Relaxed structures: Pm-3m TmAu(100) on P63/mmc Hf(10-10)

4 cells of TmAu(100) on 3 of Hf(10-10), with [011] along [0001]; the film is strained by +1.2% and −3.8% in the plane and +1.8% along its normal. The learned potential PET-MAD placed the film on the substrate, for up to three pairs of terminations. DFT then relaxed up to 6 Å on each side of the interface, with the rest of the substrate held and the rest of the film rigid, and the same atoms of each slab alone.

The interface (16 Au, 30 Hf and 16 Tm atoms), relaxed in r2SCAN+rVV10:
62
Lattice="0 5.022 0 -9.5482 0 0 0 0 40.32" pbc="T T F"
Hf -6.383 3.772 7.039
Hf -3.2 3.772 7.039
Hf -0.017 3.772 7.039
Hf -7.972 1.257 7.929
Hf -4.789 1.257 7.929
Hf -1.607 1.257 7.929
Hf -7.966 3.771 9.708
Hf -4.784 3.771 9.708
Hf -1.601 3.771 9.708
Hf -6.374 1.257 10.653
Hf -3.191 1.257 10.653
Hf -0.008 1.257 10.653
Hf -6.365 3.767 12.48
Hf -3.183 3.767 12.48
Hf 0 3.767 12.48
Hf -7.957 1.256 13.399
Hf -4.774 1.256 13.399
Hf -1.591 1.256 13.399
Hf -7.95 3.766 15.232
Hf -1.597 3.767 15.231
Hf -4.773 3.766 15.279
Hf -0.001 1.258 16.139
Hf -6.386 1.216 16.178
Hf -3.161 1.293 16.177
Hf -9.543 3.771 17.878
Hf -6.372 3.655 18.038
Hf -3.169 3.876 18.031
Hf -4.775 1.248 18.805
Hf -7.952 0.974 18.866
Hf -1.585 1.548 18.873
Au -1.202 4.515 20.445
Au -8.385 3.006 20.462
Au -3.519 2.746 20.75
Au -6.055 4.79 20.757
Tm -3.529 0.128 22.235
Tm -6.044 2.386 22.233
Tm -8.454 0.076 22.364
Tm -1.131 2.447 22.375
Au -3.623 2.686 23.974
Au -5.958 4.851 23.968
Au -8.325 2.602 24.149
Au -1.249 4.943 24.158
Tm -8.37 0.004 25.855
Tm -3.595 0.004 25.855
Tm -5.982 2.515 25.855
Tm -1.208 2.515 25.855
Au -5.982 0.004 27.641
Au -1.208 0.004 27.641
Au -8.37 2.515 27.641
Au -3.595 2.515 27.641
Tm -8.368 0.004 29.498
Tm -3.594 0.004 29.498
Tm -5.981 2.515 29.498
Tm -1.207 2.515 29.498
Au -5.985 0.004 31.414
Au -1.211 0.004 31.414
Au -8.373 2.515 31.414
Au -3.598 2.515 31.414
Tm -8.37 0.006 33.131
Tm -3.596 0.006 33.131
Tm -5.983 2.517 33.131
Tm -1.209 2.517 33.131

The strained slab of Pm-3m TmAu(100) alone (16 Au and 16 Tm atoms), relaxed in r2SCAN+rVV10:
32
Lattice="0 5.022 0 -9.5482 0 0 0 0 25.92" pbc="T T F"
Au -5.976 0 6.828
Au -1.203 0.001 6.828
Au -8.363 2.515 6.828
Au -3.591 2.516 6.828
Tm -8.364 0.003 8.406
Tm -3.589 0.003 8.407
Tm -5.977 2.512 8.407
Tm -1.202 2.513 8.406
Au -8.364 2.522 10.277
Au -3.589 2.522 10.276
Au -5.976 5.019 10.276
Au -1.202 5.019 10.277
Tm -8.363 0.003 12.003
Tm -3.589 0.003 12.003
Tm -5.976 2.514 12.003
Tm -1.202 2.514 12.003
Au -5.976 0.003 13.789
Au -1.202 0.003 13.789
Au -8.363 2.514 13.789
Au -3.589 2.514 13.789
Tm -8.362 0.003 15.647
Tm -3.588 0.003 15.647
Tm -5.975 2.514 15.647
Tm -1.201 2.514 15.647
Au -5.979 0.003 17.563
Au -1.205 0.003 17.563
Au -8.366 2.514 17.563
Au -3.592 2.514 17.563
Tm -8.364 0.004 19.279
Tm -3.59 0.004 19.279
Tm -5.977 2.516 19.279
Tm -1.202 2.516 19.279

The interface (16 Au, 30 Hf and 16 Tm atoms), relaxed in r2SCAN+rVV10:
62
Lattice="0 5.022 0 -9.5482 0 0 0 0 40.32" pbc="T T F"
Hf -6.383 3.772 6.681
Hf -3.2 3.772 6.681
Hf -0.017 3.772 6.681
Hf -7.972 1.257 7.572
Hf -4.789 1.257 7.572
Hf -1.607 1.257 7.572
Hf -7.966 3.771 9.351
Hf -4.784 3.771 9.351
Hf -1.601 3.771 9.351
Hf -6.374 1.257 10.296
Hf -3.191 1.257 10.296
Hf -0.008 1.257 10.296
Hf -6.365 3.767 12.123
Hf -3.183 3.767 12.123
Hf 0 3.767 12.123
Hf -7.957 1.256 13.041
Hf -4.774 1.256 13.041
Hf -1.591 1.256 13.041
Hf -7.928 3.767 14.913
Hf -4.797 3.767 14.908
Hf -1.585 3.764 14.89
Hf -9.529 1.258 15.741
Hf -3.194 1.258 15.732
Hf -6.361 1.256 15.916
Hf -9.506 3.773 17.59
Hf -3.207 3.773 17.569
Hf -6.356 3.765 17.951
Hf -1.588 1.299 18.194
Hf -8.116 1.244 18.548
Hf -4.595 1.243 18.538
Tm -8.651 3.713 20.7
Tm -3.984 3.711 20.691
Tm -1.536 1.158 21.162
Tm -6.325 1.151 21.256
Au -6.31 3.667 22.731
Au -1.543 3.666 22.664
Au -8.724 1.431 22.778
Au -3.912 1.432 22.77
Tm -8.711 3.867 24.449
Tm -3.917 3.867 24.449
Tm -6.313 1.305 24.592
Tm -1.542 1.308 24.568
Au -8.702 1.32 26.283
Au -3.928 1.32 26.283
Au -6.315 3.831 26.283
Au -1.54 3.831 26.283
Tm -6.315 1.32 28.069
Tm -1.54 1.32 28.069
Tm -8.702 3.831 28.069
Tm -3.928 3.831 28.069
Au -8.702 1.326 29.906
Au -3.928 1.326 29.906
Au -6.315 3.837 29.906
Au -1.541 3.837 29.906
Tm -6.318 1.316 31.766
Tm -1.544 1.316 31.766
Tm -8.705 3.827 31.766
Tm -3.931 3.827 31.766
Au -8.707 1.318 33.432
Au -3.933 1.318 33.432
Au -6.32 3.829 33.432
Au -1.546 3.829 33.432

The strained slab of Pm-3m TmAu(100) alone (16 Au and 16 Tm atoms), relaxed in r2SCAN+rVV10:
32
Lattice="0 5.022 0 -9.5482 0 0 0 0 25.92" pbc="T T F"
Tm -6.301 1.322 6.896
Tm -1.529 1.322 6.897
Tm -8.689 3.813 6.898
Tm -3.916 3.813 6.898
Au -8.689 1.29 8.427
Au -3.916 1.289 8.432
Au -6.302 3.847 8.435
Au -1.528 3.848 8.435
Tm -6.303 1.314 10.364
Tm -1.527 1.314 10.364
Tm -8.689 3.82 10.365
Tm -3.915 3.82 10.365
Au -8.689 1.311 12.126
Au -3.915 1.311 12.126
Au -6.302 3.822 12.126
Au -1.528 3.822 12.126
Tm -6.302 1.311 13.912
Tm -1.528 1.311 13.912
Tm -8.689 3.822 13.912
Tm -3.915 3.822 13.912
Au -8.689 1.317 15.749
Au -3.915 1.317 15.749
Au -6.302 3.828 15.749
Au -1.528 3.828 15.749
Tm -6.305 1.307 17.61
Tm -1.531 1.307 17.61
Tm -8.693 3.818 17.61
Tm -3.918 3.818 17.61
Au -8.695 1.31 19.275
Au -3.921 1.31 19.275
Au -6.308 3.821 19.275
Au -1.533 3.821 19.275
